Relaxed structures: Pm-3n V3Si(100) on I4/mcm BaTe2(112)

6 cells of V3Si(100) on 2 of BaTe2(112), with [011] along [11-1]; the film is strained by +2.8% and +2.6% in the plane and −2.1% along its normal. The learned potential PET-MAD placed the film on the substrate, for up to three pairs of terminations. DFT then relaxed up to 6 Å on each side of the interface, with the rest of the substrate held and the rest of the film rigid, and the same atoms of each slab alone.

The interface (28 Ba, 30 Si, 56 Te and 90 V atoms), relaxed in r2SCAN+rVV10:
204
Lattice="6.7786 0 0 0 20.3824 0 0 0 48" pbc="T T F"
Te 5.68 7.645 7.374
Te 5.68 17.836 7.374
Te 4.517 1.152 8.298
Te 4.516 3.946 8.298
Te 4.517 11.343 8.298
Te 4.516 14.137 8.298
Ba 1.087 5.148 8.442
Ba 1.089 10.141 8.445
Ba 1.087 15.339 8.442
Ba 1.089 20.332 8.445
Te 3.592 7.648 9.2
Te 3.592 17.839 9.2
Te 1.753 2.55 10.75
Te 1.753 12.741 10.75
Ba 4.125 0.016 11.69
Ba 4.123 5.083 11.689
Te 0.747 6.253 11.715
Te 0.749 9.028 11.716
Ba 4.125 10.207 11.69
Ba 4.123 15.274 11.689
Te 0.747 16.444 11.715
Te 0.749 19.22 11.716
Te 6.461 2.548 12.622
Te 6.461 12.739 12.622
Te 4.729 7.643 14.142
Te 4.729 17.835 14.142
Ba 0.291 0 15.062
Te 3.68 1.152 15.062
Te 3.68 3.944 15.062
Ba 0.291 5.096 15.062
Ba 0.291 10.191 15.062
Te 3.68 11.343 15.062
Te 3.68 14.135 15.062
Ba 0.291 15.287 15.062
Te 2.631 7.643 15.983
Te 2.631 17.835 15.983
Te 0.899 2.548 17.502
Te 0.899 12.739 17.502
Ba 3.239 0 18.423
Ba 3.239 5.096 18.423
Te 6.628 6.247 18.423
Te 6.628 9.04 18.423
Ba 3.239 10.191 18.423
Ba 3.239 15.287 18.423
Te 6.628 16.439 18.423
Te 6.628 19.231 18.423
Te 5.579 2.548 19.343
Te 5.579 12.739 19.343
Te 3.847 7.643 20.862
Te 3.847 17.835 20.862
Ba 6.187 0 21.783
Te 2.798 1.152 21.783
Te 2.798 3.944 21.783
Ba 6.187 5.096 21.783
Ba 6.187 10.191 21.783
Te 2.798 11.343 21.783
Te 2.798 14.135 21.783
Ba 6.187 15.287 21.783
Te 1.748 7.643 22.704
Te 1.748 17.835 22.704
Te 0.017 2.548 24.223
Te 0.017 12.739 24.223
Ba 2.644 5.311 25.109
Te 6.034 6.258 25.096
Ba 2.053 15.438 25.092
Te 5.421 19.224 25.138
Ba 2.039 20.227 25.1
Te 5.971 9.048 25.154
Ba 2.608 9.972 25.161
Te 5.431 16.435 25.177
Te 4.435 2.534 25.749
Te 4.41 12.758 25.845
Te 2.172 17.879 27.763
Te 3.28 7.373 27.875
Ba 6.426 4.301 28.043
Ba 6.512 10.991 28.122
Ba 3.867 0.358 28.294
Ba 3.699 14.893 28.38
Te 0.364 0.999 29.06
Te 3.215 3.88 29.148
Te 3.245 10.854 29.084
Te 0.273 14.302 29.122
Te 6.751 7.531 29.152
Te 5.706 18.161 29.366
V 2.138 6.186 30.14
V 4.458 8.598 30.072
V 1.535 18.989 30.317
V 5.138 2.344 30.59
V 1.74 12.524 30.612
V 5.309 15.837 30.639
V 5.983 20.115 31.527
Si 3.438 0.559 31.621
Si 0.043 4.025 31.63
V 4.28 4.868 31.593
V 5.968 6.577 31.615
V 0.896 8.207 31.632
V 2.568 9.896 31.608
Si 0.052 10.811 31.623
V 4.253 11.623 31.608
V 6.026 13.314 31.628
Si 3.529 14.179 31.639
V 0.89 1.479 31.654
V 2.647 3.092 31.653
V 1.009 14.997 31.698
V 2.689 16.735 31.695
V 4.245 18.395 31.673
Si 3.417 7.363 31.796
Si 0.174 17.48 31.78
V 1.714 5.739 32.612
V 5.102 9.057 32.577
V 1.721 19.267 32.623
V 5.139 2.301 32.684
V 1.789 12.48 32.7
V 5.189 15.908 32.737
Si 0.059 0.582 33.882
V 2.577 1.466 33.865
V 0.914 3.142 33.884
Si 3.419 4.033 33.895
V 5.985 4.868 33.877
V 4.32 6.516 33.919
Si 0.037 7.398 33.9
V 2.547 8.269 33.918
V 0.89 9.92 33.881
Si 3.473 10.748 33.887
V 5.967 11.62 33.867
V 4.335 13.298 33.895
Si 0.07 14.173 33.919
V 2.61 15.044 33.875
Si 3.446 17.593 33.939
V 5.979 18.474 33.885
V 4.306 20.109 33.884
V 0.954 16.698 33.965
V 1.742 5.709 35.034
V 5.139 9.089 35.02
V 1.756 19.284 35.044
V 5.138 2.301 35.054
V 1.762 12.48 35.053
V 5.161 15.879 35.083
Si 3.443 0.602 36.175
V 0.917 1.472 36.176
V 2.579 3.132 36.175
Si 0.054 3.999 36.175
V 4.306 4.869 36.176
V 5.968 6.529 36.175
Si 3.443 7.396 36.175
V 0.917 8.266 36.176
V 2.579 9.926 36.175
Si 0.054 10.793 36.175
V 4.306 11.663 36.176
V 5.968 13.323 36.175
Si 3.443 14.191 36.175
V 0.917 15.06 36.176
V 2.579 16.72 36.175
Si 0.054 17.588 36.175
V 4.306 18.457 36.176
V 5.968 20.117 36.175
V 5.137 2.303 37.327
V 1.748 5.7 37.327
V 5.137 9.097 37.327
V 1.748 12.494 37.327
V 5.137 15.891 37.327
V 1.748 19.288 37.327
Si 0.053 0.603 38.438
V 2.58 1.47 38.424
V 0.919 3.131 38.425
Si 3.443 4 38.438
V 5.969 4.867 38.424
V 4.308 6.528 38.425
Si 0.053 7.397 38.438
V 2.58 8.264 38.424
V 0.919 9.925 38.425
Si 3.443 10.794 38.438
V 5.969 11.661 38.424
V 4.308 13.322 38.425
Si 0.053 14.192 38.438
V 2.58 15.058 38.424
V 0.919 16.719 38.425
Si 3.443 17.589 38.438
V 5.969 18.456 38.424
V 4.308 20.116 38.425
V 5.136 2.305 39.722
V 1.747 5.702 39.722
V 5.136 9.099 39.722
V 1.747 12.496 39.722
V 5.136 15.893 39.722
V 1.747 19.29 39.722
V 0.926 1.48 40.623
V 2.573 3.121 40.622
V 4.315 4.877 40.623
V 5.962 6.518 40.622
V 0.926 8.274 40.623
V 2.573 9.915 40.622
V 4.315 11.672 40.623
V 5.962 13.312 40.622
V 0.926 15.069 40.623
V 2.573 16.709 40.622
V 4.315 18.466 40.623
V 5.962 20.106 40.622
Si 3.444 0.605 40.676
Si 0.054 4.002 40.676
Si 3.444 7.399 40.676
Si 0.054 10.796 40.676
Si 3.444 14.193 40.676
Si 0.054 17.59 40.676

The strained slab of Pm-3n V3Si(100) alone (30 Si and 90 V atoms), relaxed in r2SCAN+rVV10:
120
Lattice="6.7786 0 0 0 20.3824 0 0 0 24" pbc="T T F"
V 5.144 2.291 6.913
V 1.754 5.69 6.914
V 5.146 9.084 6.913
V 1.754 12.483 6.913
V 5.145 15.88 6.913
V 1.756 19.276 6.913
Si 3.45 0.592 7.953
Si 0.061 3.99 7.953
Si 3.45 7.387 7.953
Si 0.061 10.784 7.953
Si 3.45 14.181 7.953
Si 0.061 17.578 7.953
V 0.895 1.433 8.052
V 2.616 3.148 8.052
V 4.285 4.83 8.052
V 6.005 6.546 8.052
V 0.896 8.227 8.052
V 2.615 9.943 8.052
V 4.285 11.624 8.052
V 6.005 13.34 8.052
V 0.895 15.021 8.053
V 2.616 16.738 8.052
V 4.284 18.417 8.052
V 6.005 20.134 8.053
V 5.145 2.291 9.004
V 1.755 5.688 9.004
V 5.144 9.085 9.004
V 1.755 12.482 9.005
V 5.145 15.879 9.004
V 1.755 19.276 9.005
V 2.579 1.469 10.237
V 0.932 3.113 10.236
V 5.968 4.866 10.237
V 4.322 6.51 10.237
V 2.579 8.263 10.237
V 0.932 9.907 10.236
V 5.968 11.66 10.237
V 4.322 13.304 10.236
V 2.579 15.057 10.237
V 0.932 16.701 10.237
V 5.968 18.454 10.237
V 4.322 20.098 10.237
Si 0.061 0.592 10.295
Si 3.45 3.989 10.295
Si 0.061 7.386 10.295
Si 3.45 10.783 10.295
Si 0.061 14.18 10.295
Si 3.45 17.578 10.295
V 5.144 2.29 11.423
V 1.755 5.687 11.423
V 5.144 9.084 11.423
V 1.755 12.481 11.423
V 5.144 15.878 11.423
V 1.755 19.275 11.423
Si 3.45 0.591 12.535
V 0.924 1.46 12.536
V 2.586 3.121 12.535
Si 0.061 3.988 12.535
V 4.313 4.857 12.536
V 5.975 6.518 12.535
Si 3.45 7.385 12.535
V 0.924 8.254 12.536
V 2.586 9.915 12.535
Si 0.061 10.782 12.535
V 4.313 11.652 12.536
V 5.975 13.312 12.535
Si 3.45 14.179 12.535
V 0.924 15.049 12.536
V 2.586 16.709 12.535
Si 0.061 17.576 12.535
V 4.313 18.446 12.536
V 5.975 20.106 12.535
V 5.144 2.292 13.687
V 1.755 5.689 13.687
V 5.144 9.086 13.687
V 1.755 12.483 13.687
V 5.144 15.88 13.687
V 1.755 19.277 13.687
Si 0.06 0.592 14.798
V 2.587 1.459 14.784
V 0.926 3.119 14.785
Si 3.45 3.989 14.798
V 5.976 4.856 14.784
V 4.315 6.516 14.785
Si 0.06 7.386 14.798
V 2.587 8.253 14.784
V 0.926 9.913 14.785
Si 3.45 10.783 14.798
V 5.976 11.65 14.784
V 4.315 13.31 14.785
Si 0.06 14.18 14.798
V 2.587 15.047 14.784
V 0.926 16.707 14.785
Si 3.45 17.577 14.798
V 5.976 18.444 14.784
V 4.315 20.105 14.785
V 5.143 2.293 16.082
V 1.754 5.691 16.082
V 5.143 9.088 16.082
V 1.754 12.485 16.082
V 5.143 15.882 16.082
V 1.754 19.279 16.082
Si 3.451 0.593 17.036
V 0.933 1.469 16.983
V 2.58 3.11 16.983
Si 0.061 3.99 17.036
V 4.322 4.866 16.983
V 5.969 6.507 16.983
Si 3.451 7.387 17.036
V 0.933 8.263 16.983
V 2.58 9.904 16.983
Si 0.061 10.784 17.036
V 4.322 11.66 16.983
V 5.969 13.301 16.983
Si 3.451 14.182 17.036
V 0.933 15.057 16.983
V 2.58 16.698 16.983
Si 0.061 17.579 17.036
V 4.322 18.454 16.983
V 5.969 20.095 16.983

The interface (28 Ba, 30 Si, 56 Te and 90 V atoms), relaxed in r2SCAN+rVV10:
204
Lattice="6.7786 0 0 0 20.3824 0 0 0 48" pbc="T T F"
Te 5.68 7.645 7.076
Te 5.68 17.836 7.076
Te 4.517 1.152 8
Te 4.516 3.946 8
Te 4.517 11.343 8
Te 4.516 14.137 8
Ba 1.087 5.148 8.144
Ba 1.089 10.141 8.147
Ba 1.087 15.339 8.144
Ba 1.089 20.332 8.147
Te 3.592 7.648 8.902
Te 3.592 17.839 8.902
Te 1.753 2.55 10.452
Te 1.753 12.741 10.452
Ba 4.125 0.016 11.392
Ba 4.123 5.083 11.391
Te 0.747 6.253 11.417
Te 0.749 9.028 11.418
Ba 4.125 10.207 11.392
Ba 4.123 15.274 11.391
Te 0.747 16.444 11.417
Te 0.749 19.22 11.418
Te 6.461 2.548 12.325
Te 6.461 12.739 12.325
Te 4.729 7.643 13.843
Te 4.729 17.835 13.843
Ba 0.291 0 14.764
Te 3.68 1.152 14.764
Te 3.68 3.944 14.764
Ba 0.291 5.096 14.764
Ba 0.291 10.191 14.764
Te 3.68 11.343 14.764
Te 3.68 14.135 14.764
Ba 0.291 15.287 14.764
Te 2.631 7.643 15.685
Te 2.631 17.835 15.685
Te 0.899 2.548 17.204
Te 0.899 12.739 17.204
Ba 3.239 0 18.125
Ba 3.239 5.096 18.125
Te 6.628 6.247 18.125
Te 6.628 9.04 18.125
Ba 3.239 10.191 18.125
Ba 3.239 15.287 18.125
Te 6.628 16.439 18.125
Te 6.628 19.231 18.125
Te 5.579 2.548 19.045
Te 5.579 12.739 19.045
Te 3.847 7.643 20.564
Te 3.847 17.835 20.564
Ba 6.187 0 21.485
Te 2.798 1.152 21.485
Te 2.798 3.944 21.485
Ba 6.187 5.096 21.485
Ba 6.187 10.191 21.485
Te 2.798 11.343 21.485
Te 2.798 14.135 21.485
Ba 6.187 15.287 21.485
Te 1.748 7.643 22.406
Te 1.748 17.835 22.406
Te 0.017 2.548 23.925
Te 0.017 12.739 23.925
Ba 2.482 5.216 24.818
Te 5.809 6.249 24.821
Ba 2.349 10.082 24.841
Te 5.673 9.039 24.864
Ba 2.102 15.38 24.926
Te 5.486 16.434 24.86
Te 5.462 19.225 24.861
Ba 2.089 20.261 24.876
Te 4.506 2.569 25.47
Te 4.48 12.633 25.497
Ba 6.437 4.423 27.927
Ba 6.379 10.954 27.952
Te 2.925 17.767 28.119
Ba 4 0.529 28.194
Te 0.478 14.28 28.227
Te 0.518 1.026 28.281
Te 3.123 4.077 28.3
Te 0.629 7.674 28.262
Te 3.007 11.06 28.29
Ba 3.891 14.53 28.281
Te 4.009 7.659 29.266
Te 6.368 17.762 29.255
V 0.95 0.02 30.784
V 6.128 1.648 30.82
V 4.305 3.402 30.811
V 2.683 5.004 30.809
V 1.068 6.818 30.781
V 6.177 8.419 30.765
V 4.279 10.143 30.771
V 2.67 11.853 30.824
V 0.937 13.569 30.788
V 6.149 15.277 30.787
V 4.234 17.031 30.785
V 2.568 18.589 30.76
Si 1.832 2.516 30.944
Si 5.328 5.866 30.946
Si 5.195 12.707 30.907
Si 1.756 9.416 30.991
Si 1.874 16.003 30.989
Si 5.116 19.552 30.971
V 3.477 0.849 31.791
V 0.178 4.185 31.782
V 0.043 11.006 31.771
V 3.571 14.406 31.796
V 3.473 7.609 31.88
V 0.17 17.809 31.867
Si 5.216 9.308 33.037
Si 5.193 16.116 33.046
V 0.975 1.665 33.108
Si 5.211 2.52 33.068
V 2.67 3.372 33.117
V 4.347 5.071 33.073
Si 1.81 5.903 33.076
V 6.064 6.783 33.092
V 0.983 8.447 33.117
V 2.687 10.152 33.125
V 4.351 11.841 33.084
Si 1.81 12.715 33.07
V 6.051 13.585 33.082
V 0.941 15.274 33.131
V 2.65 16.976 33.118
V 4.354 18.641 33.096
Si 1.834 19.514 33.065
V 6.084 20.354 33.087
V 3.516 0.828 34.211
V 0.123 4.214 34.21
V 3.52 7.61 34.203
V 0.115 11.007 34.211
V 3.513 14.414 34.216
V 0.118 17.815 34.203
V 4.342 3.384 35.35
V 6.072 8.441 35.348
V 4.348 10.192 35.348
V 0.942 13.575 35.345
V 0.951 -0.001 35.352
V 6.075 1.656 35.352
Si 1.817 2.519 35.379
V 2.684 5.04 35.354
Si 5.203 5.909 35.363
V 0.934 6.777 35.354
Si 1.812 9.317 35.383
V 2.688 11.845 35.35
Si 5.206 12.71 35.362
V 6.064 15.232 35.351
Si 1.819 16.107 35.384
V 4.34 16.985 35.351
V 2.698 18.646 35.353
Si 5.21 19.511 35.366
V 3.511 0.82 36.498
V 0.122 4.217 36.498
V 3.511 7.614 36.498
V 0.122 11.011 36.498
V 3.511 14.408 36.498
V 0.122 17.805 36.498
V 6.077 0.002 37.642
V 0.944 1.646 37.643
Si 5.204 2.522 37.597
V 2.688 3.399 37.642
V 4.334 5.043 37.643
Si 1.815 5.919 37.597
V 6.077 6.796 37.642
V 0.944 8.44 37.643
Si 5.204 9.316 37.597
V 2.688 10.193 37.642
V 4.334 11.837 37.643
Si 1.815 12.713 37.597
V 6.077 13.59 37.642
V 0.944 15.234 37.643
Si 5.204 16.11 37.597
V 2.688 16.987 37.642
V 4.334 18.631 37.643
Si 1.815 19.507 37.597
V 3.514 0.825 38.899
V 0.125 4.222 38.899
V 3.514 7.619 38.899
V 0.125 11.016 38.899
V 3.514 14.413 38.899
V 0.125 17.81 38.899
V 6.045 1.679 39.833
V 4.369 3.363 39.836
V 2.656 5.076 39.833
V 0.98 6.761 39.836
V 6.045 8.473 39.833
V 4.369 10.158 39.836
V 2.656 11.87 39.833
V 0.98 13.555 39.836
V 6.045 15.267 39.833
V 4.369 16.952 39.836
V 2.656 18.664 39.833
V 0.98 20.349 39.836
Si 1.817 2.522 39.927
Si 5.206 5.919 39.927
Si 1.817 9.316 39.927
Si 5.206 12.713 39.927
Si 1.817 16.11 39.927
Si 5.206 19.507 39.927
V 3.516 0.828 40.936
V 0.127 4.225 40.936
V 3.516 7.622 40.936
V 0.127 11.019 40.936
V 3.516 14.416 40.936
V 0.127 17.813 40.936

The strained slab of Pm-3n V3Si(100) alone (30 Si and 90 V atoms), relaxed in r2SCAN+rVV10:
120
Lattice="6.7786 0 0 0 20.3824 0 0 0 24" pbc="T T F"
Si 1.817 2.524 6.888
Si 5.208 5.919 6.888
Si 1.797 9.302 6.889
Si 5.207 12.716 6.888
Si 1.821 16.111 6.888
Si 5.186 19.493 6.889
V 0.845 0.087 7.037
V 6.165 1.546 7.04
V 4.249 3.479 7.041
V 2.768 4.964 7.037
V 0.867 6.862 7.04
V 6.138 8.364 7.039
V 4.233 10.279 7.037
V 2.777 11.736 7.04
V 0.861 13.671 7.041
V 6.158 15.155 7.037
V 4.259 17.051 7.04
V 2.747 18.557 7.039
V 3.505 0.823 7.893
V 0.123 4.218 7.892
V 3.502 7.611 7.892
V 0.116 11.014 7.894
V 3.514 14.41 7.892
V 0.113 17.803 7.892
V 0.966 1.668 9.191
Si 5.205 2.518 9.203
V 2.667 3.372 9.191
V 4.354 5.06 9.186
Si 1.815 5.912 9.207
V 6.057 6.776 9.189
V 0.956 8.449 9.194
Si 5.197 9.316 9.204
V 2.654 10.165 9.187
V 4.356 11.859 9.191
Si 1.817 12.709 9.203
V 6.057 13.563 9.192
V 0.966 15.251 9.186
Si 5.205 16.104 9.207
V 2.669 16.968 9.189
V 4.345 18.64 9.193
Si 1.808 19.508 9.205
V 6.043 20.356 9.186
V 3.507 0.822 10.305
V 0.119 4.216 10.308
V 3.505 7.614 10.308
V 0.118 11.013 10.305
V 3.509 14.408 10.308
V 0.116 17.806 10.309
V 6.064 1.654 11.461
Si 1.813 2.519 11.469
V 4.341 3.383 11.461
V 2.674 5.05 11.461
Si 5.202 5.915 11.468
V 0.951 6.783 11.462
V 6.062 8.447 11.462
Si 1.813 9.314 11.469
V 4.34 10.18 11.46
V 2.676 11.845 11.461
Si 5.203 12.71 11.469
V 0.952 13.574 11.461
V 6.064 15.242 11.461
Si 1.813 16.106 11.468
V 4.341 16.974 11.462
V 2.672 18.638 11.462
Si 5.202 19.505 11.469
V 0.951 20.371 11.46
V 3.507 0.818 12.603
V 0.118 4.215 12.603
V 3.507 7.612 12.603
V 0.118 11.009 12.603
V 3.507 14.406 12.603
V 0.118 17.803 12.603
V 6.073 0 13.747
V 0.94 1.644 13.747
Si 5.2 2.52 13.702
V 2.683 3.397 13.747
V 4.33 5.041 13.747
Si 1.811 5.917 13.702
V 6.073 6.794 13.747
V 0.94 8.438 13.747
Si 5.2 9.314 13.702
V 2.683 10.191 13.747
V 4.33 11.835 13.747
Si 1.811 12.711 13.702
V 6.073 13.588 13.747
V 0.94 15.232 13.747
Si 5.2 16.108 13.702
V 2.683 16.985 13.747
V 4.33 18.629 13.747
Si 1.811 19.505 13.702
V 3.51 0.823 15.004
V 0.121 4.22 15.004
V 3.51 7.617 15.004
V 0.121 11.014 15.004
V 3.51 14.411 15.004
V 0.121 17.808 15.004
V 6.041 1.677 15.938
V 4.365 3.361 15.941
V 2.652 5.074 15.938
V 0.976 6.759 15.941
V 6.041 8.471 15.938
V 4.365 10.156 15.941
V 2.652 11.868 15.938
V 0.976 13.553 15.941
V 6.041 15.265 15.938
V 4.365 16.95 15.941
V 2.652 18.662 15.938
V 0.976 20.347 15.941
Si 1.813 2.52 16.032
Si 5.202 5.917 16.032
Si 1.813 9.314 16.032
Si 5.202 12.711 16.032
Si 1.813 16.108 16.032
Si 5.202 19.505 16.032
V 3.512 0.826 17.041
V 0.123 4.223 17.041
V 3.512 7.62 17.041
V 0.123 11.017 17.041
V 3.512 14.414 17.041
V 0.123 17.811 17.041
